Relaxed surfaces of Sc7CaNd6Te14 (R-3)

Miller indices refer to the conventional cell with roughly a = 11.4 Å, c = 21.5 Å. A slab's termination, or an adsorbate's site, needn't be the most stable one. Unless it was free, the lattice is the bulk crystal's, which may come from another functional.

A (3-1-24) slab (4 Ca, 24 Nd, 28 Sc and 56 Te atoms), relaxed in r2SCAN with the first 56 atoms held:
112
Lattice="9.7187 0 0 -3.6311 27.0181 0 0 0 25.0137" pbc="T T F"
Te 0.286 19.343 10.822
Te 0.12 0.085 10.894
Sc 6.997 1.053 10.89
Te 7.955 3.913 10.883
Te 5.955 7.79 10.872
Sc 3.134 8.793 10.94
Nd 7.22 10.694 10.926
Te 4.117 11.63 10.916
Sc 1.257 12.587 10.943
Nd 5.244 14.632 10.882
Te 2.169 15.438 10.881
Te -1.643 23.198 10.861
Ca 1.228 3.008 10.976
Nd -0.696 6.972 10.972
Sc -0.587 16.517 10.976
Sc -2.432 20.447 11.009
Te 4.427 21.404 11.036
Nd 1.324 22.34 11.026
Sc 5.41 24.241 11.012
Nd -0.479 26.062 10.98
Te 4.22 2.103 11.069
Sc 5.178 4.962 11.062
Te 2.337 5.931 11.058
Te 0.468 9.835 11.09
Te -1.46 13.691 11.13
Te 6.375 17.595 11.071
Nd 3.3 18.402 11.07
Te 2.589 25.243 11.079
Te 6.961 1.032 13.884
Te 5.032 4.887 13.923
Te 1.28 12.62 13.945
Te -0.72 16.497 13.934
Nd -1.431 23.339 13.944
Te 5.213 24.146 13.943
Nd 6.196 7.751 14.042
Te 3.164 8.792 13.956
Sc 0.322 9.76 13.952
Ca 4.272 11.715 14.038
Nd 2.348 15.679 14.034
Sc 6.178 17.5 14.002
Nd 0.545 19.401 13.988
Te -2.558 20.337 13.978
Sc 4.301 21.294 14.005
Sc 2.456 25.224 14.038
Nd 0.256 0.091 14.132
Sc 4.243 2.136 14.071
Te 1.383 3.093 14.098
Nd 7.999 4.029 14.088
Sc 2.366 5.93 14.074
Te -0.455 6.932 14.141
Te 7.263 10.81 14.131
Sc -1.497 13.669 14.124
Te 5.38 14.638 14.12
Te -0.3 26.302 14.133
Te 3.512 18.543 14.152
Te 1.583 22.398 14.192
Te 5.052 14.478 7.546
Te -0.852 6.76 7.603
Te 6.94 10.642 7.596
Te -0.709 26.096 7.598
Te 1.089 2.944 7.708
Te 3.161 18.394 7.699
Te 1.272 22.213 7.68
Te 7.19 1.135 7.761
Te 3.338 8.892 7.824
Te -0.456 16.542 7.818
Te -2.404 20.424 7.839
Te 5.221 4.996 7.866
Te 1.41 12.699 7.851
Te 5.393 24.278 7.876
Ca 4.293 21.324 8.003
Sc 0.225 0.097 8.124
Nd 4.154 1.955 8.072
Sc 7.994 3.978 8.117
Nd 2.164 5.952 8.071
Sc 6.196 7.845 8.131
Nd 0.212 9.715 8.118
Sc 4.246 11.748 8.147
Nd -1.688 13.587 8.131
Sc 2.404 15.533 8.137
Nd 6.166 17.358 8.103
Sc 0.375 19.38 8.088
Sc -1.457 23.313 8.137
Nd 2.287 25.249 8.106
Nd 7.188 1.136 16.883
Sc 1.254 2.975 16.867
Nd 5.288 5.008 16.896
Sc -0.696 6.878 16.883
Nd 3.336 8.771 16.943
Sc 7.225 10.745 16.897
Nd 1.346 12.767 16.941
Sc 5.275 14.626 16.89
Nd -0.418 16.492 16.908
Sc 3.326 18.428 16.876
Sc 1.494 22.361 16.925
Nd 5.421 24.383 16.911
Sc -0.535 26.208 16.877
Ca -2.424 20.416 17.01
Te 0.28 9.727 17.148
Te 6.195 17.463 17.138
Te 4.09 2.024 17.163
Te 2.162 5.83 17.189
Te 4.273 21.317 17.174
Te 2.325 25.199 17.196
Te 4.411 11.778 17.305
Te -1.69 13.588 17.253
Te 0.597 19.528 17.334
Te -1.292 23.347 17.314
Te 8.278 4.081 17.418
Te 6.352 7.962 17.411
Te 2.578 15.645 17.416
Te 0.448 0.245 17.468

A (2-1-13) slab (3 Ca, 18 Nd, 21 Sc and 42 Te atoms), relaxed in r2SCAN with the first 31 atoms held:
84
Lattice="9.7187 0 0 3.0438 18.5653 0 0 0 28.8457" pbc="T T F"
Nd 5.244 11.922 12.084
Te 8.258 10.953 12.173
Te 2.169 12.718 12.216
Sc 9.131 13.766 12.488
Te 6.375 14.814 12.759
Te 10.004 16.578 12.802
Nd 3.3 15.609 12.891
Sc 7.287 17.636 13.168
Te 1.383 0.011 13.353
Nd 7.999 0.936 13.497
Te 5.032 1.809 13.477
Sc 2.366 2.812 13.797
Te 9.264 3.79 14.029
Nd 6.196 4.614 14.066
Te 3.164 5.655 14.153
Sc 10.041 6.611 14.309
Te 7.263 7.616 14.658
Ca 4.272 8.524 14.716
Te 10.999 9.433 14.773
Sc 8.222 10.438 15.123
Te 5.38 11.393 15.279
Nd 2.348 12.435 15.366
Te 8.998 13.258 15.402
Sc 6.178 14.236 15.634
Nd 10.264 16.113 15.934
Te 3.512 15.24 15.955
Te 7.161 17.038 16.079
Sc 4.301 17.978 16.263
Nd 5.244 1.44 16.54
Te 8.258 0.471 16.63
Te 2.169 2.235 16.672
Te 8.611 4.937 7.618
Te 3.353 6.804 8.121
Te 7.017 8.877 8.092
Sc 6.219 6.246 8.415
Nd 9.959 7.647 8.519
Te 11.18 10.616 8.624
Te 5.061 12.366 8.801
Sc 4.262 9.517 8.973
Nd 8.126 11.522 9.218
Te 9.291 14.411 9.352
Sc 2.367 13.276 9.522
Te 3.174 16.161 9.575
Nd 6.197 15.109 9.796
Te 7.293 18.121 10.018
Sc 10.098 17.103 10.118
Te 7.937 1.344 10.206
Ca 1.234 0.435 10.328
Nd 8.993 4.354 10.693
Sc 5.17 2.244 10.792
Te 2.358 3.331 10.751
Te 5.943 5.112 10.986
Sc 3.205 6.227 11.018
Nd 7.142 8.097 11.305
Te 10.173 7.142 11.502
Sc 10.959 9.946 11.566
Te 4.074 8.977 11.724
Te 6.387 4.352 17.14
Sc 9.128 3.243 17.227
Te 10.014 6.053 17.172
Nd 3.313 5.118 17.53
Te 4.514 8.134 17.775
Sc 7.367 7.088 17.934
Te 8.045 9.924 17.982
Sc 5.286 11.045 18.035
Nd 11.085 8.91 18.104
Nd 9.281 12.787 18.391
Te 2.56 11.851 18.639
Sc 3.328 14.658 18.616
Te 6.196 13.726 18.753
Ca 7.292 16.617 19.082
Te 10.312 15.689 19.27
Sc 11.168 18.555 19.323
Te 4.229 17.392 19.407
Nd 2.206 1.806 19.628
Te 5.325 0.872 19.834
Sc 6.145 3.767 19.855
Te 8.916 2.666 20.22
Nd 10.197 5.622 20.218
Sc 4.18 7.021 20.352
Te 3.401 4.392 20.739
Nd 8.662 9.017 20.835
Te 7.044 6.422 20.859
Te 1.853 8.358 21.291
